Relaxed crystal structures

TiV2O4 (C2/m), relaxed in r2SCAN:
{"group": "C2/m", "cell": {"a": 9.578, "b": 3.011, "c": 5.122, "beta": 102.65}, "sites": [["Ti", "2a", 0, 0, 0], ["V", "4i", 0.7646, 0, 0.2622], ["O", "4i", 0.1351, 0, 0.3466], ["O", "4i", 0.3795, 0, 0.1154]]}
